Relaxed point defects in Ga7In2Te9 (C2/m)

Each is one defect in a periodic cell, named by the atoms that it adds and removes. Nearby atoms may have rearranged, and its site needn't be the most stable one. Unless it was free, the lattice is the bulk crystal's, which may come from another functional.

Cd in place of one In atom (CdGa28In7Te36, charge -1), relaxed in r2SCAN+rVV10:
72
Lattice="0 12.3356 0 11.9058 6.1678 0.0652 6.0369 0 -16.7671" pbc="T T T"
Ga 7.212 2.081 -16.466
Ga 7.215 6.172 -16.492
Ga 7.211 10.266 -16.473
Ga 13.674 6.161 -15.634
In 13.601 10.284 -15.574
In 13.599 14.375 -15.581
Ga 10.315 12.324 -15.4
Ga 10.398 4.113 -15.3
Ga 10.394 8.202 -15.312
Te 7.782 4.134 -14.827
Te 15.252 8.118 -14.772
Te 7.779 8.201 -14.831
Te 7.718 12.334 -14.843
Te 15.252 16.517 -14.772
Te 15.354 12.321 -14.689
Te 11.549 6.164 -14.025
Te 11.308 10.304 -13.946
Te 11.314 14.338 -13.946
Te 9.724 4.171 -11.172
Te 9.643 8.193 -11.107
Te 9.412 12.358 -11.03
Te 5.531 6.215 -10.422
Te 5.652 1.96 -10.33
Te 5.721 10.378 -10.296
Te 13.26 6.18 -10.214
Te 13.177 10.303 -10.235
Te 13.195 14.359 -10.237
Ga 10.561 10.305 -9.765
Ga 10.569 14.429 -9.777
Cd 7.35 4.135 -9.664
Ga 10.653 6.153 -9.677
In 7.315 8.167 -9.509
Ga 7.246 12.381 -9.457
Ga 13.766 8.245 -8.577
Ga 13.763 12.328 -8.565
Ga 13.762 16.421 -8.61
Ga 4.213 2.116 -8.087
Ga 4.213 6.155 -8.109
Ga 4.204 10.27 -8.084
Ga 10.645 6.165 -7.238
In 10.587 10.287 -7.185
In 10.564 14.383 -7.195
Ga 7.433 4.111 -7.109
Ga 7.293 12.351 -7.02
Ga 7.382 8.175 -6.928
Te 4.691 12.348 -6.463
Te 4.794 4.143 -6.442
Te 12.225 8.12 -6.372
Te 4.759 8.201 -6.447
Te 12.235 16.519 -6.387
Te 12.324 12.328 -6.292
Te 8.529 6.152 -5.634
Te 8.277 10.306 -5.586
Te 8.286 14.351 -5.563
Te 6.631 4.159 -2.756
Te 6.636 8.198 -2.751
Te 6.397 12.343 -2.678
Te 2.59 6.179 -2.01
Te 2.692 1.987 -1.925
Te 10.228 6.166 -1.855
Te 10.166 10.298 -1.866
Te 2.688 10.385 -1.928
Te 10.164 14.367 -1.867
Ga 7.55 10.302 -1.39
Ga 7.548 14.389 -1.396
Ga 7.63 6.175 -1.303
In 4.348 4.127 -1.117
In 4.341 8.219 -1.127
Ga 4.269 12.34 -1.069
Ga 10.732 8.234 -0.222
Ga 10.731 12.328 -0.205
Ga 10.732 16.422 -0.23

Cd in place of one In atom (CdGa28In7Te36, charge +1), relaxed in r2SCAN+rVV10:
72
Lattice="0 12.3356 0 11.9058 6.1678 0.0652 6.0369 0 -16.7671" pbc="T T T"
Ga 7.214 2.078 -16.47
Ga 7.222 6.174 -16.501
Ga 7.217 10.277 -16.491
Ga 13.687 6.171 -15.629
In 13.622 10.298 -15.567
In 13.62 14.385 -15.563
Ga 10.298 12.32 -15.417
Ga 10.375 4.098 -15.323
Ga 10.372 8.202 -15.326
Te 7.759 4.137 -14.822
Te 15.262 8.125 -14.779
Te 7.756 8.212 -14.834
Te 7.702 12.336 -14.837
Te 15.274 16.532 -14.784
Te 15.379 12.329 -14.691
Te 11.529 6.147 -14.055
Te 11.305 10.298 -13.969
Te 11.303 14.333 -13.964
Te 9.724 4.151 -11.054
Te 9.675 8.199 -11.087
Te 9.439 12.347 -10.999
Te 5.553 6.191 -10.378
Te 5.651 1.913 -10.269
Te 5.703 10.351 -10.322
Te 13.313 6.165 -10.241
Te 13.216 10.278 -10.229
Te 13.25 14.336 -10.248
Ga 10.641 14.377 -9.755
Cd 7.311 4.091 -9.68
Ga 10.721 6.181 -9.675
Ga 10.603 10.298 -9.738
In 7.331 8.175 -9.531
Ga 7.252 12.313 -9.466
Ga 13.752 8.224 -8.565
Ga 13.759 12.307 -8.556
Ga 13.771 16.414 -8.614
Ga 4.216 6.147 -8.076
Ga 4.222 10.242 -8.075
Ga 4.197 2.05 -8.026
Ga 10.706 6.162 -7.234
In 10.659 14.371 -7.161
In 10.615 10.281 -7.147
Ga 7.3 4.06 -7.042
Ga 7.261 12.26 -7.024
Ga 7.346 8.187 -6.938
Te 4.733 4.122 -6.379
Te 4.738 8.188 -6.411
Te 4.677 12.297 -6.407
Te 12.28 16.528 -6.365
Te 12.245 8.11 -6.332
Te 12.37 12.302 -6.247
Te 8.495 6.094 -5.749
Te 8.284 14.317 -5.66
Te 8.288 10.263 -5.568
Te 6.641 4.166 -2.744
Te 6.639 8.214 -2.741
Te 6.417 12.361 -2.666
Te 2.577 6.173 -2.034
Te 2.68 10.383 -1.957
Te 2.672 1.977 -1.949
Te 10.237 6.17 -1.904
Te 10.185 10.298 -1.898
Te 10.181 14.365 -1.907
Ga 7.574 10.313 -1.39
Ga 7.567 14.403 -1.384
Ga 7.643 6.186 -1.306
In 4.318 8.214 -1.15
In 4.325 4.115 -1.146
Ga 4.252 12.337 -1.095
Ga 10.725 16.428 -0.265
Ga 10.724 8.23 -0.248
Ga 10.73 12.329 -0.229

Cd in place of one In atom (CdGa28In7Te36, atomic moments summing to 0.6 μB), loosely relaxed in r2SCAN+rVV10:
72
Lattice="0 12.3356 0 11.9058 6.1678 0.0652 6.0369 0 -16.7671" pbc="T T T"
Ga 7.215 2.08 -16.465
Ga 7.217 6.174 -16.488
Ga 7.213 10.271 -16.478
Ga 13.68 6.164 -15.631
In 13.61 10.287 -15.574
In 13.608 14.376 -15.575
Ga 10.309 12.322 -15.399
Ga 10.389 4.113 -15.304
Ga 10.385 8.202 -15.312
Te 7.774 4.134 -14.819
Te 15.258 8.119 -14.777
Te 7.77 8.208 -14.827
Te 7.713 12.335 -14.838
Te 15.26 16.52 -14.78
Te 15.365 12.321 -14.692
Te 11.545 6.159 -14.029
Te 11.311 10.301 -13.952
Te 11.31 14.34 -13.951
Te 9.717 4.166 -11.092
Te 9.651 8.205 -11.108
Te 9.415 12.354 -11.026
Te 5.542 6.222 -10.394
Te 5.657 1.945 -10.291
Te 5.702 10.377 -10.312
Te 13.281 6.183 -10.233
Te 13.186 10.301 -10.233
Te 13.219 14.356 -10.246
Ga 10.573 10.308 -9.759
Ga 10.604 14.394 -9.772
Cd 7.313 4.127 -9.69
Ga 10.686 6.189 -9.679
In 7.323 8.196 -9.525
Ga 7.251 12.346 -9.46
Ga 13.751 8.243 -8.578
Ga 13.749 12.327 -8.563
Ga 13.763 16.427 -8.616
Ga 4.192 2.085 -8.06
Ga 4.199 6.175 -8.095
Ga 4.206 10.273 -8.081
Ga 10.692 6.176 -7.242
In 10.593 10.293 -7.174
In 10.625 14.383 -7.186
Ga 7.342 4.1 -7.067
Ga 7.269 12.306 -7.022
Ga 7.354 8.209 -6.939
Te 4.756 4.144 -6.426
Te 12.237 8.132 -6.353
Te 4.743 8.211 -6.43
Te 4.681 12.335 -6.433
Te 12.26 16.531 -6.375
Te 12.345 12.319 -6.269
Te 8.506 6.134 -5.724
Te 8.282 10.297 -5.57
Te 8.282 14.351 -5.64
Te 6.635 8.204 -2.75
Te 6.634 4.162 -2.75
Te 6.401 12.35 -2.672
Te 2.586 6.179 -2.01
Te 2.684 1.985 -1.932
Te 10.233 6.168 -1.879
Te 10.173 10.298 -1.88
Te 2.686 10.386 -1.937
Te 10.169 14.366 -1.887
Ga 7.56 10.305 -1.391
Ga 7.555 14.393 -1.393
Ga 7.636 6.181 -1.306
In 4.339 4.123 -1.122
In 4.333 8.22 -1.13
Ga 4.26 12.342 -1.074
Ga 10.732 8.232 -0.235
Ga 10.733 12.328 -0.217
Ga 10.729 16.423 -0.245
